Relaxed structures from a DFT study of an O vacancy near the interface of SiO2 on Si(001) (model 2)

They can include metastable forms and reference structures, such as a clean host or a free molecule. Learned potentials proposed many of the starting structures, and made any amorphous part.

A reaction's end (H7O83Si167, charge +1), relaxed in r2SCAN:
257
Lattice="12.1738 0 0 0 12.1738 0 0.0833 -0.0539 29.9199" pbc="T T T"
H 12.118 8.189 0.057
Si 9.061 6.96 0.208
Si 7.022 10.756 0.539
Si 4.097 5.255 0.666
O 7.845 7.946 0.661
Si 0.928 0.416 0.811
O 8.593 5.589 0.933
H 3.517 1.236 1.125
Si 10.051 3.018 1.088
O 3.851 6.805 1.057
Si 11.157 7.765 1.089
O 2.037 11.431 1.141
Si 4.903 1.766 1.218
Si 0.014 4.105 1.216
Si 10.902 11.653 1.255
Si 7.307 8.851 1.937
O 2.976 9.108 1.887
Si 6.139 0.061 2.211
Si 8.724 4.599 2.23
Si 1.124 2.343 2.294
Si 4.727 3.765 2.368
Si 3.529 7.657 2.412
Si 9.912 1.159 2.478
Si 12.044 6.076 2.461
Si 10.985 9.665 2.462
Si 2.504 10.573 2.452
Si 6.728 4.28 3.532
Si 5.578 8.008 3.503
Si 7.92 0.671 3.632
Si 9.023 9.197 3.618
Si 4.345 11.505 3.612
Si 2.946 3.013 3.676
Si 1.784 6.684 3.702
Si 10.263 5.467 3.819
Si 0.626 10.232 3.825
Si 11.637 1.821 3.871
Si 6.118 6.134 4.893
Si 3.667 1.172 4.972
Si 7.298 2.486 4.987
Si 2.381 4.846 5.047
Si 9.627 7.359 5.041
Si 4.928 9.722 5.011
Si 8.481 11.003 5.014
Si 0.038 12.116 5.126
Si 10.961 3.664 5.155
Si 1.21 8.439 5.164
Si 5.476 1.838 6.347
Si 4.279 5.488 6.304
Si 1.883 0.573 6.414
Si 9.1 3.044 6.423
Si 7.844 6.713 6.401
Si 11.489 7.897 6.429
Si 3.091 9.103 6.398
Si 6.693 10.369 6.4
Si 10.324 11.55 6.4
Si 0.606 4.28 6.482
Si 6.084 0.02 7.736
Si 4.869 3.667 7.713
Si 3.668 7.281 7.739
Si 9.727 1.203 7.759
Si 1.239 2.408 7.767
Si 8.487 4.883 7.761
Si 12.13 6.099 7.813
Si 7.267 8.541 7.764
Si 10.925 9.739 7.777
Si 2.472 10.929 7.77
Si 7.909 0.593 9.108
Si 11.573 1.789 9.114
Si 3.055 3.046 9.112
Si 6.674 4.259 9.122
Si 10.306 5.472 9.149
Si 1.821 6.725 9.114
Si 5.452 7.928 9.127
Si 9.095 9.132 9.122
Si 0.609 10.344 9.108
Si 4.28 11.582 9.118
Si 2.432 4.886 10.449
Si 3.654 1.212 10.491
Si 7.274 2.399 10.461
Si 10.931 3.611 10.46
Si 6.082 6.111 10.47
Si 9.711 7.327 10.484
Si 1.215 8.547 10.498
Si 4.859 9.767 10.488
Si 8.514 10.957 10.491
Si 12.184 12.144 10.507
Si 9.104 2.968 11.807
Si 0.592 4.262 11.779
Si 4.257 5.495 11.814
Si 7.894 6.741 11.845
Si 11.531 7.954 11.842
Si 6.682 10.384 11.843
Si 1.844 0.575 11.875
Si 5.471 1.798 11.864
Si 3.029 9.201 11.861
Si 10.353 11.521 11.869
Si 1.237 2.457 13.133
Si 8.473 4.83 13.081
Si 12.113 6.086 13.116
Si 3.674 7.353 13.137
Si 9.697 1.15 13.213
Si 4.894 3.67 13.168
Si 7.331 8.607 13.215
Si 10.973 9.732 13.316
Si 6.019 12.139 13.268
Si 2.421 10.952 13.352
Si 11.59 1.814 14.447
Si 10.258 5.428 14.436
Si 1.781 6.759 14.375
Si 3.077 3.041 14.489
Si 6.727 4.267 14.532
Si 5.499 7.971 14.511
Si 7.856 0.527 14.6
Si 9.118 9.199 14.69
Si 0.581 10.364 14.768
Si 4.252 11.513 14.756
Si 2.561 5.007 15.665
Si 10.924 3.617 15.778
Si 6.326 6.205 15.806
Si 9.345 7.11 15.808
Si 7.387 2.446 15.863
Si 12.134 0.164 16.015
Si 3.658 1.3 15.968
Si 1.18 8.369 15.999
Si 4.851 9.581 16.117
Si 8.471 10.995 16.162
O 7.848 6.663 16.425
Si 0.639 4.421 16.868
Si 4.218 6.041 17.044
Si 11.416 7.35 17.038
Si 10.09 0.279 17.242
Si 5.557 1.986 17.214
Si 9.335 2.593 17.206
Si 1.776 0.947 17.339
H 12.169 5.837 17.316
Si 3.228 8.232 17.328
Si 6.734 9.961 17.546
O 5.3 3.334 18.089
O 6.007 0.851 18.277
H 2.146 12.035 18.28
Si 1.446 3.026 18.547
O 11.308 7.615 18.632
O 9.148 3.352 18.669
Si 4.268 4.412 18.709
O 3.011 8.531 18.928
O 10.31 10.018 18.884
O 2.872 3.64 19.036
Si 5.993 11.597 19.023
Si 10.582 11.562 19.327
Si 7.256 8.412 19.373
O 6.285 7.095 19.481
O 8.83 7.948 19.474
Si 10.329 8.547 19.534
O 4.502 11.35 19.612
O 0.465 2.945 19.819
O 12.119 11.748 19.837
O 4.872 4.938 20.106
Si 8.919 3.132 20.266
O 7.018 11.637 20.277
O 7.972 1.85 20.481
Si 2.968 8.328 20.543
H 6.963 9.197 20.591
O 9.623 11.945 20.579
Si 5.412 6.357 20.659
O 2.357 0.04 20.839
Si 8.159 0.332 21.009
O 10.325 2.793 20.978
O 8.25 4.417 20.986
O 4.121 7.28 21.01
O 1.478 7.879 20.978
O 11.036 8.673 20.964
Si 3.673 11.271 20.998
Si 11.906 2.733 21.242
Si 0.779 12.104 21.194
O 3.25 9.739 21.253
O 0.208 1.305 21.814
O 11.713 6.368 21.812
Si 12.227 7.896 21.753
O 6.355 5.98 21.923
O 4.598 11.727 22.229
O 0.112 3.851 22.317
Si 7.354 4.751 22.313
O 0.64 10.939 22.273
H 8.029 0.233 22.463
O 6.576 3.392 22.743
Si 12.01 5.291 22.972
O 0.121 8.616 23.206
O 8.26 5.195 23.581
Si 12.219 10.2 23.569
O 1.161 5.796 23.719
Si 4.607 0.009 23.779
O 4.957 1.577 23.774
O 10.708 10.743 23.783
O 10.817 5.312 24.038
Si 6.116 2.634 24.105
O 3.141 11.9 24.402
Si 9.432 4.778 24.629
O 5.714 11.402 24.64
O 9.569 3.165 24.732
O 7.345 1.841 24.816
O 8.208 10.641 24.769
O 0.961 10.504 24.871
O 3.249 5.209 25.003
O 5.615 6.355 24.954
O 6.324 8.881 24.954
Si 9.729 11.091 25.027
O 5.514 3.748 25.094
O 9.677 0.533 25.235
Si 1.667 5.405 25.192
Si 8.844 1.908 25.443
Si 6.732 10.391 25.357
Si 4.754 5.098 25.502
Si 2.388 10.979 25.49
O 0.979 3.982 25.601
Si 6.048 7.603 25.886
O 3.307 9.706 25.88
O 9.194 5.449 26.082
O 1.301 6.622 26.199
O 10.312 10.171 26.218
O 2.917 2.467 26.55
O 7.379 7.248 26.73
O 0.452 1.56 26.81
Si 1.379 2.914 26.762
O 4.854 7.909 26.93
O 2.155 11.764 26.88
O 8.761 2.232 27.02
O 6.681 10.537 26.987
O 4.731 5.166 27.118
H 3.621 2.645 27.184
Si 8.274 6.025 27.283
Si 3.729 9 27.286
O 12.021 8.502 27.492
Si 1.097 7.434 27.59
Si 11.131 9.873 27.569
Si 0.902 0.236 27.665
O 7.304 4.814 27.774
O 12.007 11.212 27.844
O 2.427 8.302 27.939
O 5.426 2.922 28.082
O 1.137 3.695 28.141
Si 5.767 4.514 28.158
O 5.502 0.298 28.261
O 4.416 10.06 28.314
Si 5.831 10.872 28.357
O 9.279 0.155 28.492
Si 8.869 1.723 28.535
O 9.154 6.595 28.523
O 0.915 6.282 28.733
O 10.005 9.79 28.759
Si 5.858 1.678 29.041
O 1.269 0.749 29.162
O 7.452 1.822 29.3
Si 1.304 4.79 29.295
O 9.871 2.653 29.398
O 5.484 5.132 29.615
Si 9.389 11.096 29.578
O 2.874 4.721 29.752

A reaction's end (H7O83Si167, charge +1), relaxed in r2SCAN:
257
Lattice="12.1738 0 0 0 12.1738 0 0.0833 -0.0539 29.9199" pbc="T T T"
H 12.111 8.198 0.06
Si 9.055 6.962 0.213
Si 7.018 10.759 0.549
Si 4.089 5.259 0.672
O 7.841 7.951 0.663
Si 0.922 0.423 0.82
O 8.586 5.593 0.938
H 3.509 1.241 1.135
Si 10.042 3.022 1.089
O 3.849 6.811 1.061
Si 11.151 7.77 1.093
O 2.033 11.437 1.141
Si 4.895 1.769 1.226
Si 0.005 4.107 1.222
Si 10.898 11.658 1.263
Si 7.305 8.854 1.944
O 2.973 9.115 1.887
Si 6.135 0.067 2.218
Si 8.719 4.604 2.237
Si 1.12 2.349 2.3
Si 4.724 3.771 2.373
Si 3.526 7.665 2.415
Si 9.907 1.165 2.483
Si 12.041 6.082 2.463
Si 10.981 9.669 2.468
Si 2.5 10.58 2.454
Si 6.724 4.288 3.538
Si 5.574 8.015 3.508
Si 7.917 0.678 3.638
Si 9.019 9.204 3.623
Si 4.34 11.512 3.617
Si 2.943 3.021 3.682
Si 1.781 6.692 3.706
Si 10.261 5.474 3.823
Si 0.623 10.24 3.829
Si 11.633 1.828 3.877
Si 6.116 6.143 4.899
Si 3.665 1.18 4.978
Si 7.296 2.495 4.992
Si 9.627 7.367 5.046
Si 4.925 9.731 5.018
Si 8.479 11.011 5.019
Si 2.379 4.856 5.053
Si 0.035 12.123 5.131
Si 10.96 3.672 5.16
Si 1.208 8.448 5.169
Si 4.277 5.499 6.31
Si 1.882 0.581 6.42
Si 5.475 1.848 6.351
Si 9.1 3.053 6.427
Si 7.843 6.724 6.406
Si 11.487 7.908 6.434
Si 3.089 9.115 6.404
Si 6.691 10.38 6.405
Si 10.321 11.559 6.406
Si 0.605 4.288 6.488
Si 6.084 0.032 7.741
Si 4.869 3.678 7.716
Si 3.668 7.294 7.744
Si 9.725 1.213 7.765
Si 1.238 2.417 7.773
Si 8.489 4.894 7.764
Si 12.131 6.11 7.817
Si 7.269 8.555 7.77
Si 10.924 9.749 7.785
Si 2.472 10.94 7.779
Si 7.907 0.606 9.116
Si 11.572 1.798 9.12
Si 3.056 3.056 9.116
Si 6.676 4.271 9.123
Si 1.822 6.738 9.118
Si 5.452 7.944 9.129
Si 9.095 9.147 9.132
Si 0.608 10.356 9.118
Si 4.283 11.596 9.125
Si 10.306 5.485 9.153
Si 2.435 4.898 10.45
Si 12.181 -0.018 10.519
Si 3.653 1.224 10.499
Si 7.27 2.413 10.468
Si 10.931 3.623 10.46
Si 6.088 6.126 10.465
Si 9.714 7.341 10.491
Si 1.217 8.558 10.505
Si 4.868 9.783 10.496
Si 8.517 10.975 10.504
Si 9.103 2.984 11.808
Si 0.593 4.275 11.775
Si 4.268 5.507 11.807
Si 7.893 6.756 11.846
Si 1.843 0.587 11.884
Si 5.466 1.819 11.876
Si 11.533 7.969 11.852
Si 3.037 9.216 11.861
Si 6.69 10.397 11.86
Si 10.351 11.538 11.89
Si 1.238 2.475 13.134
Si 8.469 4.846 13.077
Si 12.121 6.096 13.115
Si 3.698 7.366 13.124
Si 9.699 1.18 13.226
Si 4.888 3.694 13.181
Si 7.357 8.621 13.229
Si 6.015 -0.016 13.277
Si 10.975 9.747 13.335
Si 2.418 10.959 13.356
Si 1.81 6.767 14.348
Si 10.254 5.436 14.429
Si 11.592 1.856 14.458
Si 3.061 3.083 14.499
Si 6.733 4.272 14.539
Si 5.521 7.979 14.509
Si 7.852 0.552 14.607
Si 9.141 9.185 14.728
Si 0.587 10.375 14.787
Si 4.241 11.533 14.761
Si 2.5 5.024 15.691
Si 10.958 3.664 15.801
Si 6.357 6.215 15.806
Si 7.374 2.456 15.896
Si 9.398 7.102 15.861
Si 12.146 0.198 16.009
Si 3.633 1.329 15.957
Si 1.169 8.351 15.974
Si 4.854 9.592 16.105
Si 8.479 11.011 16.151
O 7.879 6.656 16.45
Si 0.494 4.781 16.958
Si 4.224 6.053 17.001
Si 11.608 6.974 16.963
Si 10.096 0.299 17.215
Si 5.516 1.985 17.224
Si 9.348 2.623 17.2
Si 1.727 1.125 17.324
Si 3.225 8.229 17.278
Si 6.744 9.979 17.532
O 5.224 3.315 18.112
O 5.923 0.833 18.293
H 2.087 0.136 18.37
Si 1.355 3.238 18.496
O 9.166 3.366 18.675
Si 4.24 4.459 18.686
O 11.522 7.498 18.714
O 10.472 9.957 18.782
O 2.957 8.513 18.887
O 2.797 3.791 19.035
Si 5.955 11.577 19.031
H 0.204 7.464 19.195
O 8.943 7.86 19.253
Si 7.36 8.409 19.297
Si 10.607 11.532 19.26
O 6.323 7.162 19.516
Si 10.377 8.532 19.485
O 4.473 11.257 19.617
O 0.418 3.024 19.796
O 12.115 11.749 19.833
O 4.896 4.977 20.069
Si 8.916 3.12 20.261
O 6.945 11.641 20.312
O 8.006 1.805 20.443
Si 2.931 8.31 20.493
H 7.304 9.2 20.545
O 9.574 11.804 20.483
Si 5.42 6.385 20.646
O 2.357 0.037 20.844
O 1.394 7.834 20.85
O 11.017 8.643 20.941
Si 8.163 0.284 20.974
O 10.309 2.801 21.01
O 8.217 4.395 20.975
O 4.099 7.29 20.976
Si 3.639 11.227 21
Si 11.898 2.767 21.224
O 3.136 9.71 21.245
Si 0.776 12.128 21.179
O 0.22 1.339 21.777
O 11.683 6.374 21.838
Si 12.208 7.892 21.771
O 6.343 5.988 21.921
O 4.57 11.64 22.24
O 0.109 3.865 22.323
Si 7.332 4.746 22.305
O 0.613 10.98 22.276
H 8.102 0.202 22.433
O 6.551 3.39 22.734
Si 11.993 5.287 22.996
O 0.151 8.646 23.186
O 8.248 5.185 23.568
Si 12.216 10.232 23.572
O 4.957 1.545 23.725
O 1.139 5.82 23.732
Si 4.598 -0.021 23.773
O 10.693 10.729 23.787
Si 6.093 2.617 24.088
O 10.798 5.307 24.055
O 3.135 11.902 24.413
Si 9.406 4.771 24.632
O 5.705 11.389 24.648
O 9.548 3.159 24.735
O 7.325 1.836 24.808
O 8.196 10.622 24.77
O 0.952 10.52 24.876
O 3.237 5.227 24.995
O 5.62 6.332 24.961
O 6.308 8.867 24.959
Si 9.712 11.084 25.033
O 5.47 3.72 25.077
O 9.655 0.525 25.23
Si 1.659 5.419 25.201
Si 8.82 1.901 25.443
Si 6.721 10.375 25.364
Si 4.739 5.082 25.499
Si 2.381 10.987 25.505
O 0.969 3.994 25.601
Si 6.032 7.588 25.891
O 3.288 9.707 25.892
O 9.164 5.449 26.08
O 1.294 6.634 26.208
O 10.302 10.171 26.224
O 2.912 2.49 26.534
O 7.359 7.247 26.747
O 0.446 1.569 26.812
Si 1.372 2.924 26.762
O 4.825 7.892 26.921
O 2.148 11.776 26.89
O 8.738 2.223 27.02
O 6.676 10.527 26.992
O 4.715 5.147 27.113
H 3.61 2.62 27.186
Si 8.255 6.021 27.293
Si 3.718 8.995 27.294
O 12.012 8.509 27.496
Si 1.085 7.439 27.603
Si 11.121 9.88 27.577
Si 0.891 0.246 27.673
O 7.287 4.806 27.775
O 11.998 11.219 27.842
O 2.414 8.306 27.954
O 5.412 2.911 28.086
O 1.136 3.703 28.141
Si 5.75 4.503 28.16
O 5.496 0.29 28.265
O 4.417 10.048 28.318
Si 5.83 10.864 28.366
O 9.273 0.158 28.497
Si 8.857 1.724 28.539
O 9.143 6.589 28.527
O 0.899 6.284 28.738
O 9.998 9.795 28.766
Si 5.847 1.67 29.048
O 1.257 0.759 29.168
O 7.441 1.819 29.306
Si 1.294 4.793 29.303
O 9.857 2.66 29.397
O 5.47 5.131 29.612
Si 9.383 11.102 29.589
O 2.863 4.73 29.76

A reaction's end (H7O83Si167, charge +1), relaxed in HSE06:
257
Lattice="12.1738 0 0 0 12.1738 0 0.0833 -0.0539 29.9199" pbc="T T T"
H 12.094 8.168 0.074
Si 9.04 6.948 0.234
Si 7.025 10.749 0.555
Si 4.096 5.257 0.686
O 7.828 7.931 0.694
Si 0.926 0.41 0.834
O 8.587 5.578 0.962
Si 10.043 3.014 1.112
O 3.879 6.805 1.091
Si 11.137 7.754 1.112
H 3.517 1.23 1.177
Si 4.905 1.758 1.246
Si 12.176 4.103 1.238
O 2.038 11.435 1.171
Si 10.906 11.645 1.284
O 2.977 9.106 1.91
Si 7.303 8.851 1.96
Si 6.147 0.054 2.228
Si 1.12 2.343 2.305
Si 8.725 4.594 2.259
Si 4.733 3.763 2.382
Si 3.534 7.66 2.434
Si 9.915 1.154 2.5
Si 12.036 6.073 2.483
Si 10.984 9.655 2.485
Si 2.506 10.57 2.472
Si 5.579 8.014 3.526
Si 7.923 0.667 3.649
Si 6.728 4.277 3.552
Si 9.021 9.197 3.635
Si 4.35 11.502 3.625
Si 2.947 3.011 3.683
Si 1.782 6.683 3.713
Si 10.262 5.465 3.841
Si 0.626 10.227 3.84
Si 11.64 1.821 3.884
Si 6.12 6.134 4.905
Si 3.67 1.171 4.977
Si 7.299 2.483 5
Si 4.93 9.725 5.029
Si 8.483 11.002 5.028
Si 2.381 4.844 5.053
Si 9.626 7.36 5.054
Si 0.039 12.113 5.134
Si 10.964 3.661 5.168
Si 1.212 8.435 5.177
Si 4.28 5.487 6.308
Si 1.886 0.572 6.416
Si 5.476 1.837 6.353
Si 9.102 3.041 6.431
Si 7.845 6.713 6.411
Si 11.489 7.896 6.436
Si 3.093 9.103 6.406
Si 6.695 10.37 6.411
Si 10.327 11.548 6.407
Si 0.609 4.279 6.489
Si 6.085 0.022 7.739
Si 4.871 3.667 7.714
Si 3.67 7.279 7.741
Si 9.73 1.201 7.761
Si 1.243 2.406 7.768
Si 8.489 4.882 7.764
Si 12.132 6.098 7.816
Si 7.269 8.541 7.77
Si 10.927 9.738 7.781
Si 2.473 10.929 7.772
Si 7.912 0.592 9.106
Si 11.577 1.788 9.111
Si 3.058 3.045 9.11
Si 6.676 4.258 9.12
Si 10.308 5.471 9.149
Si 1.824 6.726 9.112
Si 5.452 7.928 9.126
Si 9.097 9.132 9.123
Si 0.611 10.345 9.107
Si 4.281 11.583 9.116
Si 2.435 4.886 10.442
Si 3.656 1.212 10.487
Si 7.276 2.396 10.454
Si 10.934 3.609 10.452
Si 6.085 6.111 10.464
Si 9.713 7.327 10.48
Si 1.218 8.547 10.493
Si 4.861 9.768 10.481
Si 8.517 10.958 10.487
Si 12.187 12.145 10.502
Si 9.107 2.963 11.794
Si 0.595 4.262 11.766
Si 4.261 5.495 11.804
Si 7.896 6.741 11.836
Si 11.534 7.955 11.834
Si 6.683 10.386 11.832
Si 1.846 0.575 11.867
Si 5.474 1.797 11.855
Si 3.033 9.204 11.851
Si 10.356 11.52 11.861
Si 1.239 2.459 13.118
Si 8.474 4.824 13.061
Si 12.115 6.085 13.099
Si 3.68 7.356 13.12
Si 9.699 1.149 13.2
Si 4.899 3.669 13.152
Si 7.334 8.611 13.198
Si 10.977 9.734 13.306
Si 2.423 10.953 13.339
Si 6.019 12.138 13.257
Si 1.785 6.762 14.349
Si 11.592 1.817 14.429
Si 10.26 5.42 14.411
Si 3.079 3.043 14.467
Si 6.732 4.261 14.513
Si 5.504 7.976 14.493
Si 7.86 0.523 14.583
Si 9.12 9.202 14.67
Si 4.251 11.513 14.743
Si 0.587 10.366 14.755
Si 2.569 5.013 15.633
Si 7.389 2.439 15.845
Si 10.923 3.616 15.76
Si 6.337 6.207 15.773
Si 9.348 7.107 15.768
Si 3.655 1.305 15.946
Si 12.142 0.172 15.994
Si 1.19 8.366 15.973
Si 4.854 9.581 16.101
Si 8.473 10.995 16.143
O 7.858 6.662 16.391
Si 0.642 4.437 16.832
Si 4.23 6.048 17.001
Si 11.424 7.344 17
Si 10.096 0.276 17.211
Si 5.552 1.989 17.19
Si 9.335 2.587 17.186
Si 1.773 0.975 17.321
H 12.181 5.837 17.309
Si 3.232 8.226 17.301
Si 6.734 9.975 17.53
O 5.302 3.348 18.043
O 5.979 0.859 18.264
H 2.143 12.072 18.271
Si 1.453 3.062 18.522
O 9.139 3.334 18.649
O 11.305 7.6 18.59
Si 4.282 4.429 18.671
O 10.368 10.016 18.845
O 3.004 8.492 18.904
O 2.883 3.671 18.994
Si 5.985 11.608 19.01
Si 10.598 11.562 19.295
O 8.845 7.978 19.444
Si 7.271 8.435 19.358
O 6.303 7.121 19.48
Si 10.352 8.548 19.499
O 4.505 11.342 19.61
O 0.49 3.014 19.805
O 12.123 11.783 19.819
O 4.893 4.954 20.063
Si 8.933 3.125 20.25
O 7.012 11.65 20.258
O 7.996 1.842 20.487
Si 2.97 8.306 20.52
O 9.618 11.918 20.533
Si 5.429 6.362 20.64
H 6.993 9.228 20.573
O 2.361 0.027 20.827
O 10.35 2.798 20.937
O 11.06 8.662 20.925
Si 8.17 0.317 20.989
O 8.265 4.403 20.981
O 4.134 7.276 20.993
O 1.488 7.85 20.969
Si 3.67 11.254 20.989
Si 11.926 2.768 21.218
O 3.238 9.724 21.218
Si 0.784 12.128 21.175
Si 0.063 7.899 21.74
O 0.246 1.345 21.779
O 11.705 6.383 21.836
O 6.367 5.968 21.9
O 4.581 11.689 22.235
O 0.096 3.872 22.316
Si 7.363 4.742 22.301
O 0.609 10.983 22.266
H 8.055 0.195 22.442
O 6.58 3.39 22.735
Si 11.997 5.301 22.989
O 0.133 8.646 23.176
O 8.262 5.182 23.573
Si 12.219 10.221 23.558
O 4.98 1.554 23.744
O 1.144 5.795 23.745
Si 4.617 -0.01 23.776
O 10.707 10.741 23.801
Si 6.112 2.632 24.091
O 10.806 5.314 24.055
O 3.162 11.905 24.425
Si 9.42 4.782 24.642
O 5.728 11.385 24.629
O 7.34 1.864 24.827
O 9.563 3.173 24.765
O 0.973 10.518 24.849
O 8.212 10.622 24.795
O 3.231 5.224 25.023
O 5.605 6.348 24.962
O 6.325 8.869 24.975
Si 9.727 11.091 25.042
O 5.474 3.74 25.062
O 9.658 0.532 25.233
Si 1.651 5.41 25.216
Si 6.732 10.379 25.37
Si 8.836 1.911 25.459
Si 4.739 5.091 25.499
Si 2.385 10.989 25.497
O 0.97 3.989 25.635
Si 6.031 7.592 25.898
O 3.289 9.714 25.905
O 9.166 5.461 26.088
O 1.279 6.626 26.219
O 10.317 10.186 26.238
O 2.9 2.463 26.566
Si 1.37 2.919 26.791
O 7.348 7.234 26.759
O 0.438 1.571 26.851
O 4.826 7.899 26.925
O 2.133 11.777 26.878
O 8.758 2.21 27.039
O 6.664 10.541 26.996
O 4.733 5.142 27.113
H 3.608 2.628 27.193
Si 8.253 6.017 27.303
Si 3.716 8.995 27.299
O 12.015 8.51 27.515
Si 1.083 7.436 27.608
Si 11.127 9.881 27.59
Si 0.894 0.239 27.687
O 7.292 4.799 27.787
O 12.006 11.214 27.868
O 2.416 8.299 27.951
O 5.409 2.907 28.105
O 1.151 3.702 28.17
Si 5.755 4.496 28.165
O 5.481 0.282 28.293
O 4.419 10.037 28.332
Si 5.825 10.861 28.373
O 9.284 0.159 28.533
O 9.125 6.583 28.549
Si 8.859 1.719 28.558
O 0.901 6.286 28.75
O 10.004 9.796 28.777
Si 5.843 1.663 29.061
O 1.268 0.736 29.186
O 7.435 1.804 29.308
Si 1.292 4.8 29.321
O 9.843 2.658 29.427
O 5.462 5.122 29.615
Si 9.392 11.095 29.607
O 2.85 4.745 29.805
